Relaxed structures: P21/m HfSe3(001) on Fd-3m C(100)

2 cells of HfSe3(001) on 6 of C(100), with [010] along [001]; the film is strained by −0.7% and −4.4% in the plane and +2.4% along its normal. The learned potential PET-MAD placed the film on the substrate, for up to three pairs of terminations. DFT then relaxed up to 6 Å on each side of the interface, with the rest of the substrate held and the rest of the film rigid, and the same atoms of each slab alone.

The interface (96 C, 12 H, 12 Hf and 36 Se atoms), relaxed in r2SCAN+rVV10:
156
Lattice="2.5165 2.5165 0 -7.5494 7.5494 0 0 0 56" pbc="T T F"
H -0.246 1.26 7.009
H -2.762 3.776 7.009
H -0.246 3.776 7.009
H -5.279 6.293 7.009
H -2.762 6.293 7.009
H -5.279 8.809 7.009
H 1.154 1.255 7.774
H -1.362 3.772 7.774
H 1.155 3.772 7.774
H -3.878 6.288 7.774
H -1.362 6.288 7.774
H -3.878 8.805 7.774
C 0.148 1.259 8.026
C -2.368 3.776 8.026
C 0.148 3.775 8.026
C -4.884 6.292 8.026
C -2.368 6.292 8.026
C -4.884 8.808 8.026
C -0.005 2.517 8.861
C 2.511 2.517 8.861
C -2.522 5.034 8.861
C -0.005 5.034 8.861
C -2.522 7.55 8.861
C -5.038 7.55 8.861
C -1.26 2.517 9.76
C 1.256 2.517 9.76
C -3.776 5.033 9.76
C -1.26 5.033 9.76
C -6.293 7.55 9.76
C -3.776 7.55 9.76
C -1.258 1.258 10.643
C 1.259 1.258 10.643
C -3.774 3.775 10.643
C -1.258 3.775 10.643
C -6.291 6.291 10.643
C -3.774 6.291 10.643
C 0 1.258 11.531
C -2.516 3.774 11.531
C 0 3.774 11.531
C -5.033 6.291 11.531
C -2.517 6.291 11.531
C -5.033 8.807 11.531
C 0 0 12.417
C -2.517 2.517 12.417
C 0 2.516 12.417
C -5.033 5.033 12.417
C -2.516 5.033 12.417
C -5.033 7.549 12.417
C -1.258 2.517 13.307
C 1.258 2.516 13.307
C -3.775 5.033 13.307
C -1.258 5.033 13.307
C -6.291 7.549 13.307
C -3.775 7.549 13.307
C -1.258 1.258 14.196
C 1.258 1.258 14.196
C -3.775 3.775 14.196
C -1.258 3.775 14.196
C -6.291 6.291 14.196
C -3.775 6.291 14.196
C 0 1.258 15.086
C -2.516 3.775 15.086
C 0 3.775 15.086
C -5.033 6.291 15.086
C -2.516 6.291 15.086
C -5.033 8.808 15.086
C 0 0 15.976
C -2.517 2.517 15.976
C 0 2.516 15.976
C -5.033 5.033 15.976
C -2.516 5.033 15.976
C -5.033 7.549 15.976
C -1.258 2.517 16.866
C 1.258 2.516 16.866
C -3.775 5.033 16.866
C -1.258 5.033 16.866
C -6.291 7.549 16.866
C -3.775 7.549 16.866
C -6.289 6.29 17.749
C -1.26 1.264 17.758
C 1.25 1.26 17.751
C -3.77 3.77 17.759
C -1.269 3.78 17.764
C -3.781 6.284 17.754
C -0.004 3.791 18.632
C -2.515 6.272 18.622
C -5.037 8.811 18.61
C -0.005 1.262 18.659
C -2.519 3.777 18.689
C -5.039 6.284 18.654
C -0.003 2.604 19.533
C -2.523 7.452 19.519
C -5.04 7.632 19.521
C -5.043 9.985 19.534
C 0.002 4.984 19.569
C -2.517 5.089 19.564
C -3.784 7.538 20.45
C -1.249 2.532 20.476
C 1.248 2.523 20.463
C -3.784 5.021 20.452
C -1.251 5.041 20.511
C -6.3 7.55 20.463
C -5.751 6.277 21.121
C -4.351 6.281 21.114
C -0.734 1.26 21.16
C 0.688 1.259 21.154
C -3.362 3.8 21.318
C -1.661 3.779 21.322
Se -4.093 4.167 23.096
Se -0.876 3.483 23.222
Se 1.462 1.644 23.546
Se -4.352 7.578 23.673
Hf -2.847 3.106 25.025
Hf -6.499 7.129 25.196
Se -0.899 1.366 26.05
Se -4.643 5.122 26.081
Se -1.585 4.427 27.039
Se -5.248 8.335 27.197
Hf 0.366 2.614 28.08
Hf -3.408 6.389 28.08
Se -1.768 2.152 29.745
Se -5.542 5.926 29.745
Se -0.019 0.576 29.753
Se -3.794 4.35 29.753
Se 0.516 2.387 33.072
Se -1.513 4.583 33.075
Se -3.259 6.162 33.072
Se -5.287 8.358 33.075
Hf 0.127 0.341 34.744
Hf -3.647 4.116 34.744
Se -1.758 2.225 35.71
Se -5.532 6 35.71
Se 1.391 1.594 36.751
Se -2.383 5.369 36.751
Hf -0.498 3.478 37.719
Hf -4.272 7.253 37.719
Se -0.883 1.44 39.391
Se -2.632 3.016 39.384
Se -4.658 5.215 39.391
Se -6.407 6.791 39.384
Se 1.398 1.673 42.714
Se -0.348 3.251 42.711
Se -2.377 5.447 42.714
Se -4.123 7.026 42.711
Hf -0.737 1.206 44.383
Hf -4.511 4.98 44.383
Se -2.622 3.091 45.354
Se -6.396 6.865 45.354
Se 0.523 2.462 46.387
Se -3.251 6.237 46.387
Hf -1.368 4.351 47.368
Hf -5.142 8.125 47.368
Se -1.78 2.261 49.017
Se -3.463 3.929 49.022
Se -5.554 6.036 49.017
Se -7.237 7.704 49.022

The strained slab of P21/m HfSe3(001) alone (12 Hf and 36 Se atoms), relaxed in r2SCAN+rVV10:
48
Lattice="2.5165 2.5165 0 -7.5494 7.5494 0 0 0 40.32" pbc="T T F"
Se 1.329 1.47 7.366
Se -0.779 3.561 7.372
Se -2.447 5.241 7.365
Se -4.552 7.339 7.372
Hf -2.873 3.145 9.03
Hf -6.646 6.922 9.03
Se -0.984 1.259 10.001
Se -4.758 5.033 10.002
Se -1.615 4.403 11.039
Se -5.387 8.18 11.039
Hf 0.274 2.515 12.009
Hf -3.5 6.29 12.009
Se -0.111 0.476 13.682
Se -1.86 2.052 13.674
Se -3.886 4.251 13.682
Se -5.635 5.827 13.674
Se 0.424 2.288 17.001
Se -1.605 4.484 17.004
Se -3.351 6.062 17.001
Se -5.379 8.258 17.004
Hf 0.035 0.242 18.673
Hf -3.739 4.016 18.673
Se -1.85 2.125 19.639
Se -5.625 5.9 19.639
Se 1.299 1.495 20.68
Se -2.475 5.27 20.68
Hf -0.59 3.379 21.648
Hf -4.365 7.154 21.648
Se -0.975 1.34 23.32
Se -2.724 2.917 23.313
Se -4.75 5.115 23.32
Se -6.499 6.691 23.313
Se 1.306 1.573 26.643
Se -0.441 3.152 26.64
Se -2.469 5.348 26.643
Se -4.215 6.926 26.64
Hf -0.829 1.106 28.312
Hf -4.604 4.881 28.312
Se -2.714 2.991 29.283
Se -6.489 6.766 29.283
Se 0.431 2.362 30.316
Se -3.344 6.137 30.316
Hf -1.46 4.251 31.297
Hf -5.235 8.026 31.297
Se -1.872 2.161 32.946
Se -5.647 5.936 32.946
Se -3.555 3.829 32.951
Se -7.33 7.604 32.951
